Relaxed structures from a DFT study of the aqueous equilibrium [Ni(C2H7O7P2)(H2O)5]⁺ ⇌ [Ni(C2H6O7P2)(H2O)4] + H2O + H⁺; ligand, in any protonation state: 1-hydroxyethane-1,1-diphosphonate

They can include metastable forms and fragments. Learned potentials proposed many of the starting structures.

A dissolved species (2 C, 17 H, 1 Ni, 12 O and 2 P atoms, charge +1, triplet), relaxed in B3LYP-D4 in a continuum of water:
34
pbc="F F F"
Ni 1.209 0.764 1.392
O 0.422 -1.864 -2.743
P -0.494 -2.083 -1.599
O -1.464 -3.302 -1.897
O 0.146 -2.498 -0.225
C -1.534 -0.586 -1.344
C -2.624 -0.496 -2.414
O -2.111 -0.684 -0.034
P -0.391 0.88 -1.385
O 0.832 0.494 -0.578
O 0.027 1.016 -2.925
O -1.107 2.124 -0.96
H -3.331 -1.33 -2.296
H -3.172 0.452 -2.301
H -2.197 -0.532 -3.424
O 0.207 2.605 1.4
O 3.049 1.582 0.808
O -0.514 -0.167 2.088
O 1.83 1.054 3.368
O 2.022 -1.197 1.279
H 0.805 3.366 1.333
H 2.917 -1.225 0.9
H -1.124 -0.404 1.345
H 3.371 2.305 1.371
H 1.216 1.6 3.886
H 3.007 1.951 -0.09
H -1.029 0.41 2.672
H 0.403 0.176 -3.265
H 2.077 -1.684 2.119
H -2.033 -3.597 -1.163
H -0.335 2.615 0.57
H -2.849 -0.054 0.032
H 0.838 -1.924 0.202
H 1.929 0.233 3.877

A dissolved species (2 C, 15 H, 1 Ni, 11 O and 2 P atoms, charge +1, triplet), relaxed in B3LYP-D4 in a continuum of water:
31
pbc="F F F"
Ni 0.417 0.272 -1.63
O -1.261 0.253 -0.43
P -1.277 1.006 0.887
O -0.714 2.396 0.898
O -2.773 1.084 1.439
C -0.29 0.018 2.118
C -1.135 -0.971 2.917
O 0.362 0.912 3.025
P 1.058 -0.859 1.211
O 1.59 -0.049 0.066
O 0.587 -2.288 0.766
O 2.14 -1.204 2.305
H -1.849 -0.414 3.539
H -1.691 -1.643 2.25
H -0.495 -1.579 3.574
O 0.735 2.318 -1.374
O 2.099 0.073 -2.835
O 0.11 -1.845 -1.82
O -0.728 0.649 -3.328
H -3.3 0.272 1.343
H 0.481 1.77 2.577
H 0.353 -2.319 -0.205
H 2.313 -0.483 2.941
H 0.339 2.844 -2.086
H 0.241 2.563 -0.548
H 2.157 0.716 -3.56
H 2.925 0.179 -2.333
H -0.784 -2.072 -2.128
H 0.723 -2.273 -2.442
H -0.659 -0.029 -4.021
H -1.674 0.703 -3.116

A dissolved species with 12 outer waters (2 C, 39 H, 1 Ni, 23 O and 2 P atoms, charge +1, triplet), relaxed in B3LYP-D4 in a continuum of water:
67
pbc="F F F"
Ni 0.318 0.031 -1.119
O -1.501 -0.087 -0.151
P -1.838 0.603 1.163
O -1.555 2.08 1.215
O -3.348 0.302 1.495
C -0.796 -0.143 2.533
C -1.595 -1.035 3.481
O -0.228 0.953 3.27
P 0.636 -1.051 1.819
O 1.27 -0.23 0.719
O 0.122 -2.436 1.276
O 1.595 -1.4 2.975
H -2.393 -0.447 3.954
H -2.05 -1.875 2.939
H -0.937 -1.436 4.266
O 0.384 2.116 -0.764
O 2.124 -0.006 -2.138
O 0.064 -2.082 -1.307
O -0.579 0.322 -3.011
H -3.655 -0.637 1.203
H -0.386 1.768 2.751
H 0.118 -2.465 0.267
H 2.352 -0.69 3.313
H 0.154 2.597 -1.6
H -0.316 2.317 -0.097
H 2.37 0.861 -2.55
H 2.922 -0.265 -1.6
H -0.872 -2.336 -1.525
H 0.652 -2.44 -2.021
H -0.254 -0.323 -3.659
H -1.56 0.181 -2.951
O -3.113 -0.147 -2.306
H -3.881 0.436 -2.393
H -2.738 0 -1.403
O 2.828 2.47 -3.048
H 3.028 2.874 -2.171
H 3.618 2.595 -3.595
O 4.389 -0.594 -0.805
H 4.417 -1.491 -0.438
H 4.268 -0.001 -0.024
O 1.857 -2.523 -3.274
H 1.485 -2.58 -4.167
H 2.047 -1.569 -3.13
O -4.049 -2.062 0.759
H -4.983 -2.087 0.439
H -3.506 -2.345 -0.009
O 3.309 0.182 3.749
H 2.803 0.779 4.36
H 3.515 0.708 2.936
O 2.867 3.248 -0.403
H 2.82 4.181 -0.144
H 1.934 2.923 -0.409
O 1.543 1.451 5.345
H 1.552 2.415 5.448
H 0.835 1.269 4.687
O 3.582 1.106 1.207
H 3.487 1.981 0.767
H 2.711 0.67 1.039
O 0.101 3.033 -3.309
H -0.216 2.119 -3.464
H 1.076 2.956 -3.398
O -2.554 -2.722 -1.597
H -2.933 -1.947 -2.068
H -2.814 -3.503 -2.109
O -6.679 -2.089 -0.056
H -6.843 -1.517 -0.823
H -6.982 -2.966 -0.34

A dissolved species with 12 outer waters (2 C, 41 H, 1 Ni, 24 O and 2 P atoms, charge +1, triplet), relaxed in B3LYP-D4 in a continuum of water:
70
pbc="F F F"
Ni 0.844 0.286 1.013
O -1.446 -2.847 -3.258
P -1.649 -2.582 -1.81
O -2.652 -3.6 -1.181
O -0.343 -2.698 -0.924
C -2.305 -0.88 -1.523
C -3.483 -0.606 -2.461
O -2.716 -0.867 -0.148
P -0.958 0.391 -1.708
O 0.22 -0.114 -0.882
O -0.533 0.415 -3.218
O -1.521 1.728 -1.282
H -4.267 -1.364 -2.316
H -3.909 0.383 -2.241
H -3.163 -0.623 -3.51
O -0.271 2.066 1.171
O 2.496 1.326 0.229
O -0.818 -0.786 1.764
O 1.443 0.521 3.028
O 1.915 -1.509 0.853
H 0.289 2.879 1.263
H 2.609 -1.449 0.163
H -1.531 -0.854 1.076
H 2.994 1.731 0.981
H 0.648 0.801 3.532
H 2.243 2.093 -0.347
H -1.202 -0.283 2.512
H 0.4 -0.006 -3.412
H 2.326 -1.805 1.689
H -2.661 -3.715 -0.157
H -0.768 2.155 0.327
H -3.211 -0.028 0.05
H 0.115 -1.816 -0.819
H 1.694 -0.367 3.384
O -3.744 1.601 0.332
H -3.495 1.869 1.231
H -2.982 1.87 -0.231
O -0.398 3.906 -2.447
H -0.858 4.701 -2.138
H -0.886 3.146 -2.04
O -2.72 -4.009 1.343
H -1.853 -3.825 1.782
H -3.351 -3.408 1.77
O 1.959 3.576 -1.193
H 2.681 3.91 -1.745
H 1.118 3.726 -1.705
O 3.337 2.535 2.546
H 2.745 1.864 2.947
H 2.727 3.263 2.298
O 1.04 -3.17 -4.314
H 0.136 -3.132 -3.915
H 1.511 -3.849 -3.807
O -0.246 -3.352 2.451
H -0.409 -2.41 2.194
H 0.314 -3.7 1.74
O 1.743 -0.612 -3.697
H 1.57 -1.562 -3.919
H 2.307 -0.629 -2.889
O 1.397 4.202 1.389
H 1.058 5.093 1.56
H 1.67 4.185 0.439
O 3.353 -0.702 -1.394
H 4.305 -0.772 -1.56
H 3.228 0.136 -0.89
O -1.191 1.242 3.635
H -1.122 1.814 2.84
H -1.769 1.699 4.263
O 2.081 -2.071 3.565
H 1.302 -2.654 3.449
H 2.614 -2.459 4.275
